Relaxed point defects in SnTi3O8 (Cmmm)

Each is one defect in a periodic cell, named by the atoms that it adds and removes. Nearby atoms may have rearranged, and its site needn't be the most stable one. Unless it was free, the lattice is the bulk crystal's, which may come from another functional.

One O vacancy (O63Sn8Ti24, charge +2), loosely relaxed in r2SCAN:
95
Lattice="6.5607 -6.5596 -6.0392 6.5607 6.5596 -6.0392 6.5607 -6.5596 6.0392" pbc="T T T"
O 13.209 -1.287 -10.455
Ti 9.848 -3.27 -9.059
O 11.84 -3.256 -9.06
O 11.046 -0.001 -9.06
Ti 12.826 0.001 -9.06
O 13.207 -1.286 -7.664
O 9.835 -4.596 -7.624
O 16.413 -4.587 -7.619
Ti 13.138 -3.284 -7.588
O 9.822 -1.958 -7.619
O 9.817 1.952 -7.62
Ti 9.762 -0.003 -7.534
O 11.88 -3.267 -6.053
O 11.087 -0.001 -6.059
Sn 6.598 -6.563 -6.027
O 17.647 -6.562 -6.021
O 7.782 -3.272 -6.043
Sn 9.829 -3.29 -6.042
O 14.343 -3.291 -6.037
Sn 16.388 -3.275 -6.038
Sn 6.617 -0.004 -6.024
O 8.63 -0.004 -6.014
O 7.782 3.269 -6.045
Sn 9.827 3.284 -6.043
Ti 10.048 -6.555 -4.685
O 13.072 -7.862 -4.472
Ti 16.324 -6.564 -4.548
O 13.075 -5.263 -4.471
O 9.804 -4.642 -4.457
O 16.378 -4.607 -4.462
Ti 6.548 -3.278 -4.497
Ti 13.09 -3.277 -4.5
O 9.852 -1.98 -4.461
O 6.573 -1.316 -4.455
O 13.133 -1.307 -4.468
Ti 9.893 0.003 -4.488
O 6.579 1.31 -4.454
O 9.851 1.974 -4.46
Ti 6.565 3.276 -4.503
O 6.646 -5.277 -4.418
Ti 9.842 -9.833 -3.021
O 14.39 -9.829 -3.021
O 10.993 -6.563 -3.021
Ti 13.112 -6.562 -3.02
O 15.073 -6.564 -3.02
O 5.274 -3.312 -3.021
O 7.845 -3.266 -3.022
Ti 9.798 -3.272 -3.02
O 11.826 -3.286 -3.022
O 14.388 -3.293 -3.019
Ti 16.372 -3.296 -3.022
O 4.56 -0.002 -3.021
Ti 6.602 0 -3.021
O 8.593 -0.004 -3.02
O 11.145 -0.002 -3.021
Ti 13.092 -0.003 -3.021
O 7.851 3.262 -3.021
O 9.807 -8.482 -1.585
O 13.073 -7.863 -1.569
O 6.647 -5.276 -1.623
O 13.073 -5.263 -1.569
O 9.802 -4.642 -1.585
Ti 13.098 -3.277 -1.551
O 3.276 -1.968 -1.583
O 9.851 -1.981 -1.581
O 6.575 -1.317 -1.587
O 13.132 -1.307 -1.573
Ti 3.245 -0.004 -1.608
Ti 9.892 0.006 -1.554
O 6.578 1.309 -1.587
Ti 13.116 -9.849 -1.541
Ti 6.54 -3.278 -1.54
Ti 10.047 -6.556 -1.357
O 4.576 0 -0.079
O 11.878 -9.859 0.011
Sn 6.598 -6.562 -0.014
O 8.662 -6.563 -0.004
O 5.317 -3.299 -0.015
O 7.782 -3.272 0.002
Sn 9.828 -3.289 0.002
O 11.878 -3.267 0.013
O 2.101 -0.005 0.002
Sn 6.618 -0.004 -0.017
O 8.63 -0.004 -0.027
O 11.135 -6.559 0.077
Ti 6.564 -3.289 1.545
O 9.836 -8.528 1.581
Ti 9.806 -6.562 1.607
O 6.573 -5.257 1.571
O 9.835 -4.597 1.582
O 9.821 -1.958 1.579
O 3.247 -1.923 1.585
O 8.55 -6.563 3.019
O 5.268 -3.28 3.019
O 6.574 -5.257 4.467

One Ti vacancy (O64Sn8Ti23, charge -4), loosely relaxed in r2SCAN:
95
Lattice="6.5607 -6.5596 -6.0392 6.5607 6.5596 -6.0392 6.5607 -6.5596 6.0392" pbc="T T T"
O 13.121 -1.446 -10.647
O 11.036 0.001 -9.058
O 9.828 -4.593 -7.618
O 16.415 -4.593 -7.618
Ti 13.122 -3.201 -7.578
O 9.861 -1.978 -7.614
Ti 9.904 -0.001 -7.634
O 9.858 1.976 -7.614
O 13.12 -1.446 -7.47
O 7.81 -3.217 -6.078
Sn 13.122 -0.002 -6.111
O 7.81 3.217 -6.079
Sn 6.561 -6.56 -5.964
Sn 9.842 -3.281 -6.039
O 11.873 -3.346 -5.998
O 14.371 -3.343 -5.998
Sn 6.562 -0.001 -6.022
O 8.61 -0.002 -6.024
O 11.068 0.002 -6.035
O 6.561 -5.115 -4.606
O 13.121 -7.865 -4.458
O 13.123 -5.257 -4.457
O 9.822 -4.584 -4.464
O 16.419 -4.584 -4.464
Ti 6.561 -3.36 -4.499
Ti 13.121 -3.281 -4.5
O 9.856 -1.968 -4.46
O 6.56 -1.301 -4.455
O 13.121 -1.31 -4.471
Ti 9.829 -0.001 -4.515
O 6.563 1.299 -4.455
O 9.854 1.967 -4.46
Ti 6.562 3.358 -4.5
Ti 9.78 -6.56 -4.444
Ti 16.465 -6.561 -4.444
O 11.835 -9.832 -3.019
O 14.41 -9.83 -3.018
O 8.648 -6.562 -3.019
O 11.146 -6.559 -3.019
Ti 13.122 -6.561 -3.019
O 15.098 -6.562 -3.019
Ti 3.315 -3.281 -3.019
O 5.258 -3.259 -3.018
O 7.864 -3.257 -3.019
Ti 9.807 -3.28 -3.019
O 11.835 -3.291 -3.019
O 14.409 -3.289 -3.019
O 4.544 0 -3.019
Ti 6.562 0 -3.02
O 8.579 -0.002 -3.019
O 11.129 0 -3.019
Ti 13.122 -0.002 -3.019
Ti 3.317 3.279 -3.019
O 5.258 3.255 -3.019
O 7.865 3.258 -3.019
Ti 9.807 3.279 -3.019
O 9.825 -8.537 -1.574
O 13.121 -7.865 -1.58
Ti 9.779 -6.56 -1.593
O 13.123 -5.257 -1.58
O 9.823 -4.583 -1.575
O 3.269 -1.969 -1.578
O 9.856 -1.969 -1.578
O 6.561 -1.299 -1.584
O 13.121 -1.309 -1.566
O 6.562 1.298 -1.584
Ti 13.122 -9.841 -1.538
Ti 6.56 -3.358 -1.539
Ti 13.122 -3.281 -1.538
Ti 3.294 -0.001 -1.524
Ti 9.829 -0.001 -1.524
O 6.563 -5.114 -1.43
Sn 9.841 -9.84 0.001
O 11.873 -9.778 -0.04
O 8.615 -6.562 0.005
O 11.074 -6.559 0.016
Sn 3.281 -3.281 0.001
Sn 9.842 -3.281 0.001
O 11.873 -3.345 -0.04
O 5.313 -3.22 0.041
O 7.81 -3.217 0.041
O 2.054 -0.002 -0.003
O 4.513 0 -0.014
Sn 6.562 -0.001 -0.015
O 8.61 -0.002 -0.014
O 11.068 0 -0.004
Ti 9.855 -6.561 1.526
Ti 6.563 -3.281 1.54
O 9.829 -8.528 1.58
O 6.563 -5.252 1.568
O 9.827 -4.593 1.579
O 3.264 -1.978 1.576
O 9.86 -1.978 1.576
O 8.554 -6.562 3.021
O 6.562 -5.252 4.473

One Sn vacancy (O64Sn7Ti24, charge -4), loosely relaxed in r2SCAN:
95
Lattice="6.5607 -6.5596 -6.0392 6.5607 6.5596 -6.0392 6.5607 -6.5596 6.0392" pbc="T T T"
O 13.123 -1.399 -10.401
O 11.125 0.002 -9.051
O 9.817 -4.592 -7.617
O 16.429 -4.591 -7.617
Ti 13.125 -3.23 -7.604
O 9.849 -1.976 -7.615
O 13.121 -1.328 -7.604
Ti 9.822 -0.002 -7.611
O 9.847 1.976 -7.616
O 8.652 -6.562 -6.035
O 17.592 -6.559 -6.038
O 7.804 -3.257 -6.042
Sn 9.847 -3.282 -6.042
O 11.884 -3.3 -6.043
O 14.363 -3.298 -6.043
Sn 16.4 -3.28 -6.042
Sn 6.563 -0.001 -6.041
O 8.61 -0.001 -6.043
O 11.065 0.001 -6.044
O 7.804 3.259 -6.043
Ti 9.752 -6.557 -4.557
Ti 16.492 -6.561 -4.564
O 13.122 -7.868 -4.464
O 13.124 -5.249 -4.464
O 9.818 -4.59 -4.466
O 16.425 -4.59 -4.465
Ti 6.561 -3.335 -4.513
Ti 13.123 -3.239 -4.5
O 9.849 -1.976 -4.469
O 6.563 -1.314 -4.463
O 13.124 -1.325 -4.478
Ti 9.827 0.003 -4.469
O 6.565 1.31 -4.461
O 9.847 1.976 -4.469
Ti 6.564 3.35 -4.525
O 6.564 -5.159 -4.366
Ti 6.557 -6.549 -3.209
O 11.823 -9.808 -3.047
O 14.423 -9.805 -3.045
O 8.561 -6.56 -3.01
O 11.118 -6.558 -3.001
Ti 13.118 -6.564 -3.02
O 15.123 -6.56 -2.998
Ti 3.284 -3.282 -3.021
Ti 9.84 -3.276 -3.022
O 11.823 -3.312 -3.047
O 14.423 -3.313 -3.046
O 5.261 -3.248 -3
O 7.864 -3.247 -2.999
O 4.564 0.001 -3.047
Ti 6.569 0.01 -3.023
O 8.565 -0.001 -3.048
O 11.127 0 -3.035
O 5.26 3.244 -3
O 7.865 3.247 -2.999
Ti 3.286 3.276 -3.021
O 13.122 -1.399 -1.679
O 9.84 -8.535 -1.577
O 13.12 -7.87 -1.583
Ti 9.853 -6.557 -1.562
O 6.562 -5.235 -1.569
O 13.122 -5.248 -1.58
O 9.839 -4.584 -1.577
Ti 6.563 -3.319 -1.551
O 3.26 -1.969 -1.578
O 9.868 -1.968 -1.578
O 6.562 -1.312 -1.58
O 6.564 1.306 -1.581
Ti 13.125 -9.907 -1.528
Ti 13.122 -3.222 -1.541
Ti 3.183 -0.003 -1.46
Ti 9.946 0.003 -1.475
O 11.882 -9.818 -0.002
Sn 6.563 -6.559 -0.003
O 8.621 -6.56 -0.005
O 11.076 -6.559 0
Sn 3.286 -3.278 -0.002
O 5.323 -3.263 -0.003
O 7.803 -3.261 -0.004
Sn 9.84 -3.279 -0.002
O 11.882 -3.302 -0.002
O 4.526 0.001 -0.001
Sn 6.564 -0.001 -0.003
O 8.604 -0.001 -0.003
O 9.836 -8.536 1.572
Ti 9.871 -6.562 1.58
O 6.565 -5.233 1.559
O 9.835 -4.584 1.572
Ti 6.564 -3.328 1.553
O 3.259 -1.97 1.575
O 9.867 -1.97 1.575
O 8.562 -6.561 3.009
Ti 3.283 -3.276 3.017
Ti 6.569 -6.566 3.202
O 6.562 -5.161 4.358

One interstitial O atom (O65Sn8Ti24, charge -2), loosely relaxed in r2SCAN:
97
Lattice="6.5607 -6.5596 -6.0392 6.5607 6.5596 -6.0392 6.5607 -6.5596 6.0392" pbc="T T T"
O 13.141 -1.306 -10.504
O 11.154 0.005 -9.082
O 9.797 -4.57 -7.591
O 16.489 -4.569 -7.592
Ti 13.161 -3.3 -7.6
O 9.857 -1.973 -7.617
O 13.137 -1.329 -7.623
Ti 9.995 -0.056 -7.57
O 9.922 1.979 -7.642
O 8.651 0.19 -6.188
O 8.614 -6.551 -6.013
O 11.094 -6.564 -6.013
O 15.19 -6.564 -6.016
Sn 6.584 -6.502 -6.012
O 17.67 -6.548 -6.008
O 7.796 -3.256 -6.033
Sn 9.849 -3.279 -6.032
O 11.906 -3.306 -6.039
O 14.367 -3.305 -6.041
Sn 6.582 0.004 -6.039
O 11.083 -0.033 -6.037
Sn 13.147 -0.045 -6.039
Sn 9.861 3.25 -6.035
O 7.813 3.273 -6.044
O 13.14 -7.877 -4.494
Ti 9.952 -6.603 -4.495
Ti 16.349 -6.618 -4.497
O 13.143 -5.253 -4.475
O 9.852 -4.584 -4.457
O 16.422 -4.585 -4.459
Ti 13.104 -3.294 -4.515
Ti 6.593 -2.911 -4.497
O 10.008 -1.979 -4.46
O 5.503 -1.133 -4.494
O 7.66 -1.134 -4.49
Ti 9.533 -0.141 -4.497
O 6.584 1.332 -4.472
O 9.844 1.931 -4.457
Ti 6.572 3.3 -4.496
O 6.582 -5.191 -4.435
O 13.14 -1.34 -4.444
Ti 6.594 -6.476 -3.078
Ti 6.579 -0.086 -3.105
O 8.565 -6.556 -3.038
O 11.15 -6.563 -3.047
O 15.13 -6.565 -3.043
Ti 13.155 -6.521 -3.009
Ti 16.371 -3.356 -3.012
O 5.308 -3.258 -3.022
O 7.853 -3.257 -3.025
Ti 9.848 -3.342 -3.006
O 11.862 -3.306 -3.008
O 14.413 -3.303 -3.001
O 11.142 -0.018 -3.012
Ti 3.3 3.168 -3.027
Ti 9.872 3.185 -3.036
O 5.293 3.271 -3.031
O 7.872 3.274 -3.026
O 4.55 0.153 -2.839
O 8.606 0.155 -2.837
O 9.867 -8.532 -1.578
O 13.141 -7.871 -1.568
O 6.582 -5.256 -1.559
O 13.14 -5.247 -1.605
O 9.797 -4.578 -1.602
Ti 6.536 -3.308 -1.569
O 3.288 -1.982 -1.564
O 9.875 -1.978 -1.563
O 6.58 -1.32 -1.612
Ti 3.167 -0.048 -1.558
Ti 9.981 -0.031 -1.554
O 6.578 1.316 -1.606
Ti 13.111 -9.839 -1.543
Ti 9.738 -6.611 -1.528
Ti 13.135 -3.233 -1.541
O 13.132 -1.303 -1.547
O 11.074 -6.365 -0.15
Sn 9.86 -9.839 0.005
O 11.917 -9.818 0.001
O 8.645 -6.595 0
O 5.347 -3.286 -0.009
O 7.812 -3.284 0
Sn 9.857 -3.306 0.007
O 11.904 -3.289 0.003
Sn 6.581 0.012 -0.044
Ti 10.192 -6.702 1.542
Ti 6.614 -3.239 1.528
O 9.714 -8.54 1.579
O 6.578 -5.265 1.567
O 9.878 -4.629 1.581
O 3.303 -1.992 1.58
O 9.858 -1.991 1.581
O 8.573 -6.582 3.031
Ti 6.571 -6.538 2.99
O 5.305 -3.28 3.014
O 7.858 -3.283 3.008
O 6.577 -5.24 4.455

One interstitial O atom (O65Sn8Ti24, charge -3, atomic moments summing to 0.9 μB), loosely relaxed in r2SCAN:
97
Lattice="6.5607 -6.5596 -6.0392 6.5607 6.5596 -6.0392 6.5607 -6.5596 6.0392" pbc="T T T"
O 13.139 -1.31 -10.502
O 11.151 0.004 -9.083
Ti 9.842 3.225 -9.049
O 9.797 -4.575 -7.6
O 16.483 -4.576 -7.599
Ti 13.158 -3.304 -7.588
O 9.863 -1.968 -7.62
O 13.137 -1.33 -7.621
Ti 9.992 -0.045 -7.562
O 9.913 1.974 -7.642
O 8.649 0.197 -6.195
O 7.809 -3.259 -6.054
O 11.093 -6.564 -6.015
O 15.186 -6.565 -6.016
Sn 6.581 -6.506 -6.011
O 8.608 -6.55 -6.009
O 17.674 -6.546 -6.007
Sn 9.851 -3.285 -6.04
O 11.901 -3.311 -6.043
O 14.376 -3.309 -6.047
Sn 6.581 -0.001 -6.036
O 11.085 -0.028 -6.036
Sn 13.145 -0.044 -6.038
Sn 9.864 3.246 -6.031
O 7.82 3.271 -6.037
O 13.136 -7.874 -4.488
Ti 9.943 -6.594 -4.499
Ti 16.346 -6.6 -4.501
O 13.14 -5.258 -4.469
O 9.858 -4.593 -4.462
O 16.415 -4.593 -4.462
Ti 13.116 -3.294 -4.502
Ti 6.581 -2.902 -4.478
O 10.01 -1.977 -4.465
O 5.492 -1.12 -4.502
O 7.668 -1.116 -4.501
Ti 9.527 -0.14 -4.503
O 6.581 1.335 -4.477
O 9.836 1.928 -4.451
Ti 6.578 3.296 -4.505
O 6.581 -5.2 -4.43
O 13.14 -1.338 -4.448
Ti 6.586 -6.477 -3.071
Ti 6.58 -0.103 -3.111
O 8.566 -6.56 -3.039
O 11.147 -6.566 -3.045
O 15.129 -6.569 -3.044
Ti 13.15 -6.533 -3.008
O 5.266 -3.269 -3.018
O 7.887 -3.268 -3.02
Ti 9.841 -3.33 -3.006
O 11.862 -3.301 -3.01
O 14.415 -3.299 -3.007
O 11.143 -0.024 -3.007
Ti 3.297 3.188 -3.032
Ti 9.881 3.194 -3.037
O 5.296 3.269 -3.026
O 7.868 3.272 -3.023
O 4.549 0.146 -2.835
O 8.609 0.149 -2.833
O 9.859 -8.528 -1.58
O 13.139 -7.868 -1.568
O 6.581 -5.262 -1.561
O 13.14 -5.247 -1.603
O 9.803 -4.585 -1.602
Ti 6.559 -3.293 -1.596
O 3.277 -1.977 -1.558
O 9.881 -1.976 -1.558
O 6.58 -1.318 -1.597
Ti 3.168 -0.037 -1.553
O 6.579 1.31 -1.608
Ti 13.133 -9.84 -1.529
Ti 9.739 -6.606 -1.525
Ti 13.141 -3.24 -1.548
O 13.137 -1.303 -1.548
Ti 9.982 -0.029 -1.549
O 11.074 -6.359 -0.155
Sn 9.864 -9.846 0
O 11.908 -9.824 -0.019
O 8.64 -6.588 0.002
O 5.339 -3.289 0.007
O 7.821 -3.288 0.016
Sn 9.858 -3.313 0.008
O 11.9 -3.291 0.004
Sn 6.578 0.014 -0.04
Ti 10.193 -6.701 1.538
Ti 6.597 -3.246 1.507
O 9.709 -8.536 1.573
O 6.577 -5.266 1.571
O 9.885 -4.631 1.588
O 3.3 -1.989 1.582
O 9.863 -1.987 1.58
O 8.575 -6.585 3.03
Ti 6.572 -6.545 2.993
O 5.303 -3.282 3.018
O 7.858 -3.28 3.006
O 6.582 -5.247 4.451

One interstitial Ti atom (O64Sn8Ti25, charge +4), loosely relaxed in r2SCAN:
97
Lattice="6.5607 -6.5596 -6.0392 6.5607 6.5596 -6.0392 6.5607 -6.5596 6.0392" pbc="T T T"
O 13.144 -1.308 -10.502
Ti 16.372 -3.265 -9.065
O 11.135 -0.006 -9.071
O 9.843 -4.583 -7.609
O 16.447 -4.556 -7.597
Ti 13.062 -3.216 -7.581
O 9.818 -1.958 -7.641
O 13.144 -1.309 -7.634
Ti 9.829 -0.01 -7.616
O 9.866 1.976 -7.616
O 14.337 -3.278 -6.069
Sn 9.792 -3.221 -6.05
O 11.107 -0.054 -6.051
O 8.621 -6.559 -6.032
O 7.748 -3.295 -6.034
O 11.861 -3.197 -6.03
Sn 6.61 -0.056 -6.048
O 8.654 0.015 -6.033
Sn 13.151 -0.037 -6.023
O 7.779 3.282 -6.031
O 9.895 -4.614 -4.554
Ti 6.395 -3.419 -4.559
Ti 13.177 -3.28 -4.552
Ti 9.996 0.143 -4.568
O 6.503 1.336 -4.553
O 13.146 -7.88 -4.459
Ti 9.88 -6.622 -4.508
Ti 16.406 -6.561 -4.476
O 6.517 -5.285 -4.5
O 13.119 -5.256 -4.495
O 16.426 -4.583 -4.484
O 9.884 2.007 -4.502
Ti 6.527 3.344 -4.503
O 13.157 -1.331 -4.449
O 9.644 -1.966 -4.344
O 6.755 -1.315 -4.345
Ti 6.601 -6.572 -3.026
O 8.571 -6.522 -3.029
O 11.127 -6.525 -3.032
Ti 13.147 -6.509 -3.037
O 15.126 -6.525 -3.029
Ti 10.101 -3.622 -3.028
O 7.837 -3.459 -3.024
O 5.271 -3.273 -3.031
O 11.869 -3.294 -3.03
O 14.403 -3.324 -3.032
Ti 16.331 -3.299 -3.025
Ti 8.199 -1.639 -3.045
O 4.531 0.016 -3.032
O 11.128 -0.005 -3.032
O 8.564 0.181 -3.026
Ti 6.298 0.343 -3.027
O 5.272 3.249 -3.031
O 7.829 3.246 -3.03
O 9.649 -1.966 -1.723
O 6.751 -1.31 -1.723
Ti 13.146 -9.829 -1.566
O 9.818 -8.528 -1.595
O 13.142 -7.879 -1.601
O 6.512 -5.281 -1.556
O 13.118 -5.255 -1.569
O 3.243 -1.945 -1.612
O 13.157 -1.333 -1.611
Ti 9.901 -6.621 -1.541
O 9.901 -4.616 -1.504
Ti 6.42 -3.414 -1.48
Ti 13.16 -3.284 -1.495
Ti 3.236 0.006 -1.498
Ti 9.985 0.136 -1.487
O 6.5 1.339 -1.504
Sn 9.811 -9.8 0.015
O 11.855 -9.783 -0.009
O 8.624 -6.56 -0.031
O 11.101 -6.64 0.009
O 7.745 -3.292 -0.034
Sn 3.252 -3.239 -0.037
O 5.294 -3.221 -0.005
Sn 9.79 -3.215 -0.013
O 11.862 -3.198 -0.03
O 4.538 -0.08 -0.03
Sn 6.61 -0.062 -0.014
O 11.106 -0.057 -0.007
O 8.654 0.015 -0.032
Sn 13.149 -0.039 -0.036
Ti 9.784 -6.56 1.486
O 9.84 -4.581 1.543
O 9.802 -8.505 1.589
O 6.537 -5.254 1.557
Ti 6.548 -3.277 1.571
O 3.253 -1.969 1.576
O 9.814 -1.957 1.581
Ti 6.626 -6.541 3.014
O 8.557 -6.513 3.008
O 5.264 -3.272 3.008
O 7.833 -3.312 3.012
Ti 9.816 -3.33 3.001
O 6.531 -5.253 4.464

One interstitial Sn atom (O64Sn9Ti24, charge +4), loosely relaxed in r2SCAN:
97
Lattice="6.5607 -6.5596 -6.0392 6.5607 6.5596 -6.0392 6.5607 -6.5596 6.0392" pbc="T T T"
O 13.16 -1.293 -10.508
Ti 16.244 -3.254 -9.062
O 11.83 -3.229 -9.061
O 11.107 -0.024 -9.062
Ti 12.965 -0.011 -9.061
Ti 9.878 3.226 -9.061
O 9.878 -4.551 -7.591
O 16.453 -4.509 -7.604
Ti 13.018 -3.208 -7.553
O 9.799 -1.936 -7.599
O 13.159 -1.294 -7.615
O 9.901 2 -7.625
Ti 9.791 -0.038 -7.544
O 14.364 -3.293 -6.062
O 11.103 0.025 -6.074
O 8.606 0.169 -6.08
Sn 6.574 -6.547 -6.047
O 8.601 -6.495 -6.044
Sn 13.132 -6.537 -6.044
O 17.664 -6.534 -6.01
O 15.168 -6.39 -6.005
O 7.78 -3.335 -5.984
Sn 9.826 -3.246 -5.978
O 11.891 -3.176 -6.023
Sn 6.57 0.022 -6.041
O 7.805 3.266 -6.02
Ti 6.434 -3.382 -4.565
O 9.773 -1.796 -4.554
Ti 10.033 0.183 -4.556
O 13.195 -7.848 -4.495
Ti 9.698 -6.649 -4.527
Ti 16.354 -6.598 -4.536
O 6.462 -5.267 -4.476
O 10.019 -4.659 -4.476
O 16.46 -4.559 -4.459
Ti 13.268 -3.191 -4.536
O 13.195 -1.269 -4.467
O 6.495 1.356 -4.504
O 9.894 2.051 -4.482
Ti 6.461 3.352 -4.528
O 12.899 -5.183 -4.37
O 6.773 -1.302 -4.369
O 11.886 -9.783 -3.024
Ti 13.249 -6.703 -3.023
O 11.11 -6.599 -3.021
O 8.55 -6.538 -3.02
O 15.109 -6.481 -3.022
Ti 11.156 -4.666 -3.023
O 7.706 -3.577 -3.022
O 14.441 -3.3 -3.022
O 5.241 -3.196 -3.023
O 11.956 -3.056 -3.021
Sn 8.512 -1.842 -3.023
O 4.569 0.013 -3.022
O 11.156 0.063 -3.021
Ti 6.414 0.228 -3.023
O 8.606 0.161 -3.023
O 7.827 3.267 -3.024
O 12.9 -5.183 -1.675
O 6.774 -1.302 -1.677
Ti 13.113 -9.866 -1.569
O 9.805 -8.52 -1.577
O 13.196 -7.848 -1.552
O 6.462 -5.266 -1.569
O 10.02 -4.657 -1.569
O 3.218 -1.914 -1.592
O 13.198 -1.27 -1.579
Ti 9.713 -6.649 -1.501
Ti 6.432 -3.381 -1.485
Ti 13.267 -3.192 -1.505
O 9.773 -1.796 -1.492
Ti 3.322 -0.005 -1.497
Ti 10.029 0.182 -1.485
O 6.497 1.356 -1.542
O 7.78 -3.335 -0.06
Sn 9.827 -3.246 -0.067
Sn 9.835 -9.792 0.03
O 11.867 -9.757 -0.028
O 11.088 -6.645 0.027
Sn 6.574 -6.547 0.001
O 8.601 -6.494 0.002
Sn 3.276 -3.231 -0.037
O 5.307 -3.194 0.021
O 11.892 -3.174 -0.022
O 4.53 -0.085 -0.037
Ti 9.875 -6.566 1.504
O 9.881 -4.551 1.545
O 9.78 -8.474 1.585
O 6.536 -5.226 1.561
Ti 6.558 -3.307 1.555
O 3.246 -1.96 1.571
O 9.799 -1.936 1.554
Ti 6.71 -6.524 3.017
O 8.577 -6.469 3.014
O 7.851 -3.282 3.015
Ti 9.8 -3.336 3.016
O 6.537 -5.227 4.471

One interstitial Sn atom (O64Sn9Ti24, charge +2), loosely relaxed in r2SCAN:
97
Lattice="6.5607 -6.5596 -6.0392 6.5607 6.5596 -6.0392 6.5607 -6.5596 6.0392" pbc="T T T"
O 13.139 -1.287 -10.512
O 11.86 -3.255 -9.074
O 11.146 0.071 -9.123
Ti 16.378 -3.26 -8.985
O 9.84 -1.827 -7.889
Ti 9.976 0.165 -7.711
O 16.393 -4.582 -7.633
Ti 13.191 -3.233 -7.621
O 13.092 -1.299 -7.625
O 9.806 1.996 -7.607
Sn 13.117 -6.55 -6.039
Sn 6.587 -6.525 -6.04
O 8.655 -6.478 -6.044
O 15.148 -6.508 -6.039
O 17.644 -6.506 -6.04
O 11.06 -6.321 -6.036
Sn 10.433 -4.351 -6.038
O 7.562 -3.384 -6.039
O 12.054 -3.251 -6.041
O 14.395 -3.259 -6.041
Sn 16.37 -3.269 -6.04
Sn 9.084 -2.13 -6.042
O 8.609 -0.155 -6.04
O 11.039 -0.02 -6.041
Sn 13.113 -0.002 -6.04
O 7.792 3.289 -6.04
Sn 9.827 3.275 -6.041
Ti 16.383 -6.575 -4.561
O 13.098 -7.855 -4.475
O 13.085 -5.232 -4.451
Ti 6.417 -3.287 -4.459
Ti 13.185 -3.239 -4.458
O 6.632 -1.328 -4.489
O 13.091 -1.3 -4.458
O 6.557 1.316 -4.463
O 9.807 1.995 -4.474
Ti 6.542 3.31 -4.521
O 6.558 -5.239 -4.441
O 16.391 -4.581 -4.448
Ti 9.964 0.164 -4.368
Ti 9.766 -6.705 -4.348
O 9.82 -4.704 -4.167
O 9.835 -1.83 -4.193
O 15.125 -6.484 -3.054
Ti 16.369 -3.26 -3.096
O 4.549 -0.067 -3.064
O 7.863 3.302 -3.054
O 8.534 -6.618 -2.965
O 11.113 -6.627 -2.979
Ti 6.576 -6.541 -3.021
Ti 13.174 -6.546 -3.024
O 5.229 -3.274 -2.983
O 7.797 -3.267 -3.005
Ti 9.791 -3.258 -2.995
O 11.86 -3.258 -3.008
O 14.421 -3.258 -2.987
Ti 6.591 0.023 -3.017
O 8.56 0.077 -2.984
O 11.14 0.068 -2.959
O 3.267 1.855 -1.876
Ti 3.177 -0.145 -1.68
Ti 12.987 -9.852 -1.587
O 9.826 -8.516 -1.591
O 6.538 -5.246 -1.574
O 13.119 -5.247 -1.579
O 3.297 -1.979 -1.555
O 6.535 -1.293 -1.568
O 13.137 -1.289 -1.568
O 6.52 1.328 -1.587
O 13.196 -7.887 -1.549
Ti 9.86 -6.511 -1.487
O 9.835 -4.597 -1.524
Ti 6.56 -3.265 -1.516
Ti 13.083 -3.256 -1.53
O 9.83 -1.931 -1.522
Ti 9.814 -0.016 -1.482
O 11.794 -9.828 -0.001
O 8.598 -6.578 -0.003
O 11.082 -6.59 0.001
Sn 13.106 -6.523 0
O 5.305 -3.284 -0.001
O 7.779 -3.268 -0.002
Sn 9.835 -3.264 -0.001
O 11.887 -3.269 -0.001
Ti 9.868 -6.512 1.497
O 9.833 -4.596 1.521
Ti 6.578 -3.27 1.521
O 9.83 -1.93 1.52
O 9.823 -8.516 1.589
O 6.538 -5.247 1.574
O 3.295 -1.981 1.551
O 8.53 -6.617 2.963
Ti 6.563 -6.549 3.018
O 5.232 -3.275 2.981
O 7.799 -3.268 3.006
Ti 9.83 -3.257 2.992
O 6.556 -5.242 4.438
